Relaxed surfaces of ZnNi12O14F6H8 (C2/m)

Miller indices refer to the conventional cell with roughly a = 25.8 Å, b = 3.0 Å, c = 9.5 Å, beta = 100.6°. A slab's termination, or an adsorbate's site, needn't be the most stable one. Unless it was free, the lattice is the bulk crystal's, which may come from another functional.

A (20-1) slab (12 F, 16 H, 24 Ni, 28 O and 2 Zn atoms, net moment 16 μB), relaxed in r2SCAN+U:
82
Lattice="3.0407 0 0 1.5203 14.358 0 0 0 32.7699" pbc="T T F"
F 3.041 10.92 6.992
Ni 1.52 9.661 7.412
H 3.041 7.476 7.512
O 3.041 8.424 7.649
H 1.52 13.487 7.925
O 1.52 12.93 8.705
Ni 3.041 11.658 9.01
O 1.52 10.232 9.333
H 1.52 1.358 9.73
Ni 3.041 8.784 9.768
H 1.52 6.584 10.178
O 1.52 7.557 10.179
O 1.52 0.648 10.374
Ni 1.52 13.693 10.607
F 1.52 4.907 10.89
O 3.041 12.243 10.998
Ni 1.52 10.835 11.411
O 3.041 9.434 11.748
F 3.041 2.668 11.923
Ni 1.52 7.996 12.147
Zn 3.041 4.688 12.155
Ni 1.52 1.316 12.257
F 3.041 6.682 12.496
O 1.52 14.24 12.643
Ni 3.041 12.835 13.036
O 1.52 11.415 13.404
F 1.52 4.501 13.618
Ni 3.041 9.955 13.819
O 1.52 8.653 14.025
O 1.52 1.748 14.207
H 1.52 2.716 14.197
H 1.52 7.864 14.58
Ni 3.041 0.499 14.684
O 3.041 13.428 15.084
F 3.041 6.424 15.382
Ni 1.52 12.01 15.416
Ni 1.52 5.069 15.613
H 3.041 2.979 15.66
O 3.041 10.711 15.702
O 3.041 3.856 16.058
H 1.52 8.874 16.265
H 3.041 10.177 16.505
O 3.041 0.837 16.712
H 3.041 1.713 17.11
O 1.52 8.34 17.068
Ni 3.041 13.981 17.156
Ni 3.041 7.041 17.354
F 1.52 12.626 17.388
O 1.52 5.623 17.686
Ni 3.041 4.193 18.086
H 3.041 11.186 18.19
H 1.52 1.976 18.573
O 1.52 2.945 18.563
O 3.041 10.397 18.745
Ni 1.52 9.095 18.951
F 1.52 0.191 19.152
O 3.041 7.636 19.366
Ni 1.52 6.215 19.734
O 3.041 4.81 20.127
F 1.52 12.369 20.274
Ni 1.52 3.376 20.513
Zn 3.041 0.005 20.615
Ni 3.041 11.054 20.623
F 3.041 2.024 20.847
O 1.52 9.617 21.022
Ni 3.041 8.215 21.359
O 1.52 6.808 21.772
F 3.041 14.143 21.88
Ni 3.041 5.357 22.163
O 1.52 4.044 22.396
O 3.041 11.493 22.591
H 3.041 12.467 22.592
H 1.52 3.334 23.04
Ni 1.52 10.267 23.002
O 3.041 8.819 23.437
Ni 1.52 7.392 23.76
O 3.041 6.121 24.065
H 3.041 5.564 24.845
O 1.52 10.626 25.121
H 1.52 11.574 25.258
Ni 3.041 9.389 25.358
F 1.52 8.131 25.778

A (100) slab (6 F, 8 H, 12 Ni, 14 O and 1 Zn atoms, net moment 8 μB), relaxed in r2SCAN+U with the first 17 atoms held:
41
Lattice="3.0407 0 0 0 9.6038 0 0 0 26.88" pbc="T T F"
O 0 2.701 11.062
O 1.52 0.174 11.504
H 0 6.53 11.493
O 0 7.406 11.895
Ni 1.52 3.662 12.156
Ni 0 1.17 12.571
Ni 1.52 8.214 12.947
O 0 4.539 13.153
H 0 5.5 13.228
O 1.52 2.178 13.632
O 0 9.264 14.032
H 1.52 5.942 14.437
O 1.52 6.903 14.512
Ni 0 3.228 14.717
Ni 1.52 0.669 15.094
Ni 0 7.78 15.509
O 1.52 4.036 15.77
F 0 7.891 6.903
Zn 1.52 6.965 7.718
H 1.52 3.095 7.757
F 0 5.638 8.076
H 0 0.326 8.217
O 1.52 3.232 8.705
O 0 0.64 9.126
F 1.52 7.794 9.467
Ni 0 4.189 9.564
Ni 1.52 1.652 9.995
Ni 0 8.767 10.458
F 1.52 5.083 10.612
O 0 1.629 16.155
H 1.52 4.904 16.184
O 1.52 8.719 16.614
F 0 6.347 17.05
Ni 1.52 2.715 17.283
Ni 0 0.189 17.656
Ni 1.52 7.264 18.011
F 0 3.55 18.267
O 1.52 1.115 18.557
O 0 8.077 18.973
H 1.52 1.508 19.431
H 0 8.315 19.901

A (001) slab (12 F, 16 H, 24 Ni, 28 O and 2 Zn atoms, net moment 16 μB), relaxed in r2SCAN+U with the first 51 atoms held:
82
Lattice="3.0407 0 0 1.5203 12.7922 0 0 0 33.6044" pbc="T T F"
O 3.041 3.839 11.548
O 1.52 1.078 11.614
O 1.52 6.237 11.642
O 3.041 8.86 11.633
O 1.52 11.441 11.625
H 3.041 2.922 11.84
Ni 3.041 0.416 12.78
Ni 1.52 8.025 12.836
Ni 3.041 10.597 12.816
Ni 3.041 5.414 12.871
H 3.041 2.908 13.811
O 1.52 4.752 14.038
O 3.041 7.181 14.027
O 1.52 9.762 14.018
O 3.041 12.385 14.01
O 3.041 1.991 14.104
H 1.52 4.022 14.67
Ni 1.52 1.335 15.217
Ni 1.52 6.351 15.239
Ni 1.52 11.508 15.173
Ni 3.041 8.911 15.266
O 3.041 10.709 16.233
F 3.041 0.476 16.285
O 1.52 8.045 16.27
F 1.52 3.062 16.395
F 3.041 5.491 16.359
H 1.52 7.828 17.209
H 3.041 10.83 17.189
Zn 3.041 3.887 17.528
H 3.041 12.738 17.847
H 1.52 9.735 17.868
F 3.041 2.283 18.697
F 1.52 4.712 18.662
F 3.041 7.298 18.772
O 1.52 9.856 18.823
O 3.041 12.521 18.786
Ni 1.52 1.422 19.818
Ni 1.52 6.438 19.84
Ni 1.52 11.654 19.791
Ni 3.041 9.058 19.884
H 1.52 3.752 20.386
O 3.041 0.592 21.03
O 1.52 3.022 21.019
O 3.041 5.783 20.953
O 1.52 8.18 21.047
O 3.041 10.804 21.038
H 3.041 4.865 21.245
Ni 3.041 2.36 22.185
Ni 1.52 9.968 22.241
Ni 3.041 12.541 22.221
Ni 3.041 7.357 22.276
F 1.52 1.716 6.998
Zn 3.041 1.936 8.158
H 3.041 10.654 8.434
H 1.52 7.815 8.476
F 3.041 0.283 9.241
F 1.52 2.809 9.28
F 3.041 5.346 9.364
O 1.52 7.913 9.43
O 3.041 10.565 9.389
Ni 1.52 4.52 10.432
Ni 1.52 9.688 10.4
Ni 3.041 12.264 10.41
Ni 3.041 7.1 10.466
H 1.52 1.836 11.015
H 3.041 4.863 23.272
O 1.52 1.537 23.411
O 1.52 6.659 23.408
O 3.041 9.144 23.406
O 1.52 11.731 23.414
O 3.041 3.95 23.585
H 1.52 6.013 24.119
Ni 3.041 0.632 24.593
Ni 1.52 3.174 24.594
Ni 1.52 8.268 24.677
Ni 3.041 10.841 24.654
O 3.041 12.645 25.627
F 3.041 2.443 25.692
F 3.041 7.469 25.681
O 1.52 10.013 25.668
H 1.52 9.872 26.616
H 3.041 12.711 26.583

A (311) slab (24 F, 32 H, 48 Ni, 56 O and 4 Zn atoms, net moment 32 μB), relaxed in r2SCAN+U:
164
Lattice="10.0736 0 0 -1.091 13.5371 0 0 0 24.9855" pbc="T T F"
F 5.318 11.878 7.035
Ni 3.814 13.074 7.262
O 3.477 0.866 7.401
Ni 2.111 2.357 7.591
O 0.75 3.818 7.632
F 5.415 8.799 7.566
H 2.533 10.785 7.581
F 8.317 6.784 7.685
Ni 9.57 5.325 7.753
O 5.245 5.803 7.81
H 7.304 4.177 7.894
H 6.18 6.023 7.883
O 2.587 11.695 7.91
Ni 1.09 13.072 8.057
O 0.758 1.005 8.198
Ni 4.134 7.314 8.231
Ni 9.461 2.517 8.259
O 8.169 4.063 8.306
O 2.683 8.643 8.258
Zn 5.885 10.437 8.326
H -0.399 10.866 8.36
O 5.354 2.793 8.506
H 7.243 0.883 8.637
O -0.308 11.792 8.631
O 8.163 1.089 8.834
H 6.271 2.821 8.793
Ni 4.267 4.432 8.803
Ni 8.353 13.146 8.793
H 3.085 9.261 8.88
O 2.735 5.869 8.966
O -0.188 8.737 9.026
Ni 1.345 7.431 9.076
F 4.387 13.344 9.153
Ni 4.146 1.406 9.283
F 6.993 11.731 9.294
O 2.727 2.878 9.438
Ni 1.361 4.412 9.53
O -0.109 5.912 9.636
Ni 8.466 7.475 9.594
F 7.009 9.035 9.846
H -0.092 9.313 9.792
F 4.488 10.433 9.766
Ni 3.077 11.892 9.88
O 1.643 13.397 10.026
Ni 1.292 1.419 10.157
O -0.162 2.929 10.237
F 4.542 7.595 10.223
H 1.655 9.793 10.179
Ni 8.517 4.49 10.306
F 7.182 6.035 10.42
O 1.735 10.638 10.634
Ni 0.204 11.975 10.634
H 6.315 3.166 10.682
Ni 8.466 1.514 10.838
O 4.506 4.649 10.77
H 8.382 10.039 10.784
O 8.84 13.51 10.757
Ni 3.218 6.167 10.921
O 7.219 3.115 11.015
O 1.772 7.557 11.024
Zn 5.413 9.109 11.111
H 5.337 4.897 11.19
H 5.28 13.372 11.184
O 4.504 1.622 11.266
O 8.849 10.711 11.307
Ni 7.415 12.104 11.4
O 7.231 0.082 11.54
Ni 3.265 3.228 11.478
H 2.197 8.285 11.496
H 5.423 1.617 11.553
O 1.776 4.731 11.588
O 8.882 7.633 11.609
Ni 0.351 6.293 11.691
F 3.475 12.221 11.863
Ni 3.215 0.238 12.01
H 8.995 8.517 11.974
O 1.795 1.777 12.128
F 6.081 10.712 12.054
Ni 0.36 3.317 12.212
O 8.98 4.873 12.317
Ni 7.509 6.423 12.399
F 3.637 9.285 12.371
F 6.068 7.903 12.614
Ni 2.196 10.765 12.587
O 0.725 12.315 12.668
Ni 0.362 0.334 12.773
O 9.001 1.874 12.857
F 3.624 6.476 12.931
Ni 7.581 3.413 12.976
H 0.71 8.671 13.012
F 6.23 4.967 13.123
Ni -0.72 10.895 13.295
H 5.373 2.034 13.432
O 3.565 3.569 13.445
O 0.823 9.555 13.377
O 7.929 12.457 13.398
Ni 7.531 0.423 13.507
H 7.508 8.903 13.49
Ni 2.29 5.084 13.586
O 6.292 2.029 13.719
O 0.856 6.477 13.679
H 4.425 3.816 13.801
H 4.368 12.291 13.796
Zn 4.292 8.079 13.875
O 3.577 0.536 13.971
O 7.933 9.631 13.961
Ni 2.33 2.137 14.148
Ni 6.487 11.021 14.065
O 0.865 3.678 14.228
H 1.323 7.149 14.201
O 5.199 12.539 14.216
H 4.481 0.485 14.304
Ni 9.501 5.213 14.352
O 7.97 6.55 14.351
F 2.523 11.153 14.566
O 0.884 0.722 14.748
Ni 1.188 12.698 14.68
Ni 9.504 2.232 14.828
H 8.05 7.395 14.807
F 5.163 9.593 14.762
O 8.061 3.791 14.96
Ni 6.627 5.296 15.106
F 2.696 8.153 15.139
F 5.217 6.755 15.22
H -0.277 7.875 15.194
O -0.26 11.276 15.349
Ni 1.239 9.713 15.391
O 8.069 0.772 15.547
Ni 8.344 12.776 15.456
Ni 6.65 2.245 15.703
F 2.712 5.457 15.691
F 5.318 3.844 15.832
Ni 8.359 9.757 15.91
O -0.181 8.451 15.959
O 6.97 11.319 16.02
H 6.62 7.927 16.105
H 4.525 0.83 16.193
O 2.633 2.562 16.151
Ni 1.352 4.042 16.193
Ni 5.437 12.756 16.182
H 3.553 2.768 16.349
O -0.061 5.396 16.355
O 5.442 0.858 16.479
H 0.03 6.322 16.626
Ni 1.335 1.134 16.727
Zn 3.82 6.751 16.66
O 7.022 8.545 16.727
O 1.536 13.125 16.68
O -0.035 2.646 16.788
Ni 5.571 9.874 16.755
Ni 8.615 4.116 16.929
O 7.118 5.493 17.076
H 3.524 11.165 17.103
H 2.401 13.011 17.091
O 4.46 11.385 17.176
Ni 0.134 11.863 17.232
F 1.388 10.404 17.3
Ni 8.685 1.294 17.394
H 7.172 6.403 17.405
F 4.29 8.389 17.419
O 8.955 13.37 17.354
O 7.319 2.785 17.584
Ni 5.89 4.114 17.723
F 4.387 5.31 17.951

A (201) slab (12 F, 16 H, 24 Ni, 28 O and 2 Zn atoms, net moment 16 μB), relaxed in r2SCAN+U with the first 56 atoms held:
82
Lattice="3.0407 0 0 1.5203 17.4811 0 0 0 30.9304" pbc="T T F"
F 3.041 10.243 11.237
Ni 3.041 12.325 11.228
O 3.041 14.417 11.261
Ni 3.041 16.517 11.323
O 1.52 1.186 11.368
Ni 1.52 3.304 11.449
F 1.52 5.393 11.513
Zn 3.041 6.698 12.024
F 1.52 8.003 12.535
Ni 1.52 10.093 12.599
O 1.52 12.21 12.68
Ni 1.52 14.36 12.725
Ni 3.041 1.072 12.82
F 3.041 3.154 12.811
O 1.52 16.46 12.787
F 3.041 5.975 13.872
O 3.041 10.139 13.89
O 1.52 0.969 14.144
Ni 3.041 12.178 14.159
O 3.041 14.29 14.182
Ni 3.041 16.415 14.296
H 1.52 3.548 14.413
H 1.52 8.122 14.506
H 3.041 9.523 14.631
H 1.52 1.586 14.885
O 1.52 3.87 15.321
Ni 1.52 5.853 15.28
O 1.52 7.847 15.431
O 1.52 12.248 15.499
O 1.52 16.224 15.609
Ni 1.52 14.242 15.65
H 3.041 1.028 16.046
H 3.041 10.572 16.3
H 1.52 11.972 16.425
H 1.52 16.547 16.517
Ni 3.041 3.68 16.634
O 3.041 5.805 16.748
O 3.041 1.644 16.786
Ni 3.041 7.917 16.771
O 3.041 9.956 17.04
F 3.041 14.119 17.058
Ni 1.52 1.542 18.11
O 1.52 3.634 18.144
F 3.041 16.941 18.12
Ni 1.52 5.735 18.206
O 1.52 7.884 18.251
Ni 1.52 10.002 18.331
F 1.52 12.091 18.395
Zn 3.041 13.396 18.906
F 1.52 14.701 19.418
Ni 1.52 16.791 19.482
O 3.041 1.427 19.562
Ni 3.041 3.577 19.607
O 3.041 5.677 19.669
Ni 3.041 7.77 19.703
F 3.041 9.852 19.693
F 1.52 16.695 7.057
H 3.041 14.26 7.57
H 1.52 1.54 7.688
Ni 3.041 16.638 8.32
O 3.041 14.628 8.456
O 1.52 1.173 8.574
H 1.52 11.892 9.142
H 3.041 3.805 9.367
Ni 1.52 14.484 9.752
Ni 3.041 1.198 9.876
O 1.52 12.441 9.928
O 1.52 16.588 9.9
O 3.041 3.283 10.17
O 3.041 16.812 20.76
O 1.52 3.507 21.03
O 1.52 7.653 21.003
Ni 1.52 1.415 21.055
Ni 1.52 5.61 21.178
H 3.041 16.289 21.563
H 1.52 8.202 21.788
O 3.041 1.44 22.356
O 3.041 5.467 22.475
Ni 3.041 3.457 22.61
H 3.041 1.074 23.242
H 3.041 5.835 23.36
F 1.52 3.399 23.873

A (310) slab (24 F, 32 H, 48 Ni, 56 O and 4 Zn atoms, net moment 32 μB), relaxed in r2SCAN+U with the first 82 atoms held:
164
Lattice="9.6038 0 0 -2.5885 13.332 0 0 0 28.1249" pbc="T T F"
Ni 6.25 3.27 11.346
O 4.253 7.554 11.288
F 5.738 12.315 11.403
H 0.183 12.439 11.448
Ni 1.199 4.014 11.617
F -0.68 8.349 11.577
O 0.655 13.231 11.737
Ni 2.764 8.961 11.8
Ni 6.824 0.348 11.9
O 4.767 4.658 11.851
F 6.195 9.553 12.016
H 8.531 5.414 12.126
Ni 1.744 1.143 12.189
O -0.112 5.484 12.152
O 1.149 10.158 12.236
O 5.289 1.722 12.4
Ni 3.257 6.031 12.351
H 9.119 2.127 12.548
O 6.625 6.666 12.582
H 1.25 11.058 12.563
Zn 7.015 11.252 12.634
O 0.391 2.505 12.685
H 7.5 7.044 12.72
H 3.177 11.445 12.704
Ni 3.758 3.14 12.917
O 1.726 7.449 12.867
O 3.278 12.345 13.032
O 7.127 3.687 13.116
H 8.088 3.757 13.141
Ni 5.272 8.028 13.078
F -1.768 12.95 13.252
O 2.249 4.513 13.417
Ni 0.191 8.823 13.368
Ni 4.252 0.21 13.468
O 3.772 9.272 13.531
F 7.696 0.822 13.691
Ni 5.817 5.157 13.651
H 4.244 10.064 13.819
Ni 0.765 5.901 13.922
F -1.312 10.188 13.864
O 2.762 1.617 13.98
O 4.253 6.514 14.145
Ni 6.25 2.23 14.203
F 5.738 11.275 14.26
H 0.183 11.399 14.306
F -0.68 7.309 14.434
Ni 1.199 2.974 14.474
O 0.655 12.191 14.594
O 4.767 3.617 14.708
Ni 2.764 7.921 14.657
Ni 4.235 12.64 14.757
F 6.195 8.513 14.873
Ni 1.744 0.103 15.047
O -0.112 4.444 15.009
H 8.531 4.374 14.984
O 1.149 9.118 15.093
Ni 3.257 4.991 15.208
O 5.289 0.682 15.257
H 9.119 1.087 15.405
O 6.625 5.626 15.439
H 1.25 10.018 15.421
O 0.391 1.465 15.543
Zn 7.015 10.211 15.491
H 7.5 6.004 15.577
H 3.177 10.405 15.562
O 1.726 6.409 15.725
Ni 3.758 2.1 15.774
Ni 5.272 6.988 15.935
O 3.278 11.305 15.889
O 7.127 2.647 15.973
H 8.088 2.717 15.998
F -1.768 11.91 16.109
Ni 0.191 7.783 16.225
O 2.249 3.473 16.274
Ni 1.663 12.502 16.325
O 3.772 8.232 16.388
Ni 5.817 4.117 16.508
F 5.107 13.114 16.548
H 4.244 9.023 16.677
F -1.312 9.147 16.722
O 2.762 0.577 16.837
Ni 0.765 4.86 16.779
H 5.505 0.651 6.736
O 5.616 1.484 7.197
Ni 4.091 2.372 7.904
F 7.458 3.297 8.087
F 8.333 0.381 8.407
O 2.611 3.52 8.424
H 3.125 0 8.541
H -0.437 6.768 8.613
Ni 6.059 4.478 8.691
O 3.199 0.896 8.874
Ni 6.763 1.546 8.854
Ni 1.245 4.831 8.856
O 4.618 5.711 9.148
F 6.279 10.706 9.181
O -0.137 6.125 9.26
Ni 1.691 2.06 9.434
O 5.221 2.815 9.557
Zn 6.558 12.507 9.616
Ni 3.216 7.027 9.683
O 6.617 7.836 9.731
H -0.602 3.235 9.771
H 3.198 12.521 9.824
O 0.344 3.412 9.865
H 8.001 5.148 10.006
O 5.91 0.105 10.1
Ni 3.709 4.169 10.091
O 1.705 8.366 10.116
H 7.431 8.068 10.191
Ni 5.355 9.21 10.216
F 0.806 0.487 10.349
O 7.116 4.842 10.29
Ni 0.331 9.704 10.54
Ni 4.273 1.216 10.613
O 2.204 5.516 10.556
O 3.774 10.298 10.616
Ni 5.804 6.298 10.746
F 7.657 1.882 10.812
F -1.055 11.079 10.884
Ni 0.707 6.882 10.991
H 4.21 11.042 11.047
O 2.734 2.605 11.144
O 4.281 5.526 16.981
Ni 6.309 1.248 17.134
H 0.217 10.42 17.078
F 5.482 10.384 17.241
F -0.642 6.249 17.313
Ni 1.211 1.833 17.379
Ni 2.742 6.915 17.512
O 0.652 11.164 17.509
O 4.811 2.615 17.569
Ni 4.096 11.759 17.584
O -0.1 3.288 17.835
F 6.21 7.644 17.776
H 9.188 0.062 17.934
Ni -0.928 12.253 17.909
Ni 3.307 3.962 18.033
O 1.106 8.025 18.025
O 2.722 13.097 18.009
H 8.618 2.982 18.118
O 6.672 4.718 18.26
H 1.228 8.942 18.301
O 0.399 0.295 18.394
Ni 3.799 1.103 18.442
H 7.617 4.896 18.354
Zn 7.472 8.956 18.509
O 1.795 5.315 18.568
Ni 5.324 6.07 18.691
O 7.152 2.006 18.865
F -1.852 10.757 18.944
O 2.397 2.419 18.977
Ni 5.77 3.3 19.269
Ni 0.252 6.585 19.271
O 3.816 7.235 19.251
Ni 0.957 3.653 19.433
H 7.453 1.363 19.511
H 3.89 8.131 19.583
O 4.404 4.611 19.701
F -1.318 7.75 19.718
F -0.443 4.834 20.038
Ni 2.925 5.758 20.221
O 1.4 6.646 20.928
H 1.511 7.48 21.388

A (110) slab (24 F, 32 H, 48 Ni, 56 O and 4 Zn atoms, net moment 32 μB), relaxed in r2SCAN+U:
164
Lattice="9.6038 0 0 -2.5885 12.6195 0 0 0 25.9147" pbc="T T F"
H 7.382 5.415 6.894
H 3.084 0.456 6.975
F 8.215 0.848 6.984
O 3.271 1.4 7.021
Ni 6.739 2.077 7.32
Ni 1.774 2.51 7.389
O 0.427 3.842 7.401
O 5.331 3.39 7.539
H -0.363 3.427 7.77
Ni 3.828 4.741 7.753
O 7.153 5.743 7.768
O 2.382 6.079 7.853
F -0.38 8.801 7.902
Ni 5.736 7.058 7.985
Ni 0.978 7.425 7.961
O 4.302 8.349 8.149
O 1.406 10.929 8.078
Ni 2.897 9.682 8.235
F 6.086 10.648 8.168
H 3.419 12.514 8.271
Zn 6.655 12.408 8.357
H 1.641 11.782 8.46
O 5.935 0.805 8.572
F 0.845 1.278 8.639
Ni 4.284 2.026 8.675
H -0.987 6.212 8.758
F 7.748 2.786 8.891
O 2.804 3.454 8.907
Ni 6.319 4.314 9.019
Ni 1.227 4.851 8.996
O 4.807 5.678 9.232
O -0.108 6.346 9.18
Ni 3.302 7.075 9.398
Ni 0.23 9.977 9.431
O 6.654 7.867 9.502
H 7.596 8.074 9.481
O 1.772 8.515 9.486
Ni 5.341 9.337 9.592
F -1.314 11.446 9.708
O 3.768 10.556 9.78
H 2.81 0.12 9.909
H 4.109 11.45 9.889
F 8.307 0.102 10.103
O 3.296 0.938 10.092
Ni 6.828 1.503 10.264
Ni 1.791 2.231 10.314
O 5.326 2.926 10.416
H -0.461 3.326 10.443
O 0.441 3.661 10.436
Ni 3.79 4.393 10.604
H 8.101 5.239 10.565
O 7.158 5.067 10.671
O 2.263 5.823 10.752
Ni 0.735 7.264 10.845
Ni 5.849 6.607 10.873
F -0.649 8.778 10.936
O 4.273 8.008 11.032
O 1.11 10.688 11.145
Ni 2.75 9.454 11.153
H 1.223 11.64 11.232
F 6.198 10.132 11.266
Zn 7.133 11.836 11.386
H 3.174 12.106 11.592
O 5.896 0.437 11.671
F 0.866 1.014 11.65
Ni 4.286 1.674 11.755
F 7.71 2.351 11.903
O 2.794 3.135 11.91
Ni 6.282 3.847 12.043
Ni 1.213 4.577 12.06
O 4.782 5.3 12.195
H -1.084 6.034 12.235
O -0.124 6.119 12.244
Ni 3.249 6.743 12.352
O 6.623 7.456 12.509
O 1.7 8.218 12.484
H 7.507 7.821 12.621
Ni 5.256 8.89 12.623
Ni 0.167 9.675 12.598
O 3.734 10.19 12.771
H 4.203 11.026 12.897
F -1.311 11.105 12.871
F 5.738 12.302 13.043
H 0.224 12.381 13.018
O 3.281 0.597 13.143
Ni 6.848 1.113 13.317
Ni 1.76 1.898 13.291
H -0.492 2.967 13.294
O 5.315 2.57 13.431
O 0.393 3.332 13.405
Ni 3.766 4.044 13.563
O 7.14 4.668 13.671
H 8.099 4.754 13.68
O 2.234 5.488 13.719
Ni 5.802 6.211 13.855
Ni 0.733 6.94 13.871
O 4.221 7.652 14.005
F -0.695 8.436 14.012
Ni 2.73 9.114 14.16
O 1.119 10.351 14.243
F 6.149 9.774 14.264
H 1.253 11.301 14.322
Zn 6.897 11.572 14.528
F 0.817 0.656 14.648
H 3.204 11.767 14.682
O 5.905 0.1 14.77
Ni 4.265 1.333 14.761
O 2.743 2.78 14.882
F 7.664 2.01 14.979
Ni 1.166 4.18 15.041
Ni 6.28 3.524 15.069
O 4.753 4.964 15.163
O -0.143 5.721 15.244
Ni 3.226 6.395 15.311
H -1.086 5.549 15.35
O 6.574 7.127 15.479
H 7.476 7.462 15.471
O 1.689 7.862 15.499
Ni 5.224 8.556 15.6
Ni 0.187 9.284 15.651
O 3.719 9.849 15.823
F -1.291 10.685 15.812
H 4.205 10.667 16.005
H 0.318 11.957 16.025
O 3.247 0.232 16.135
F 5.741 11.962 16.207
Ni 1.675 1.451 16.323
O 5.243 2.273 16.429
H 9.023 2.714 16.434
O 0.361 2.92 16.413
Ni 6.785 0.811 16.484
Ni 3.713 3.713 16.517
O 7.124 4.442 16.734
O 2.208 5.11 16.682
Ni 5.788 5.937 16.919
Ni 0.696 6.473 16.896
O 4.211 7.334 17.007
F -0.732 8.002 17.024
H 8.002 4.575 17.156
Ni 2.731 8.762 17.24
F 6.17 9.51 17.276
O 1.08 9.982 17.343
H 2.786 11.625 17.455
H 1.008 10.894 17.644
Zn -2.229 10.999 17.558
F 0.929 0.14 17.747
Ni 4.118 1.106 17.679
O 2.714 2.439 17.766
O 3.021 12.478 17.837
Ni 1.28 3.73 17.93
F 7.395 1.987 18.013
Ni 6.037 3.363 17.954
O 4.634 4.708 18.062
O -0.138 5.045 18.146
H 7.378 7.361 18.144
Ni 3.187 6.047 18.161
O 1.684 7.398 18.376
O 6.588 6.946 18.514
Ni 5.241 8.278 18.526
Ni 0.276 8.711 18.595
O 3.744 9.388 18.893
F -1.199 9.94 18.93
H 3.932 10.332 18.94
H -0.367 5.373 19.02
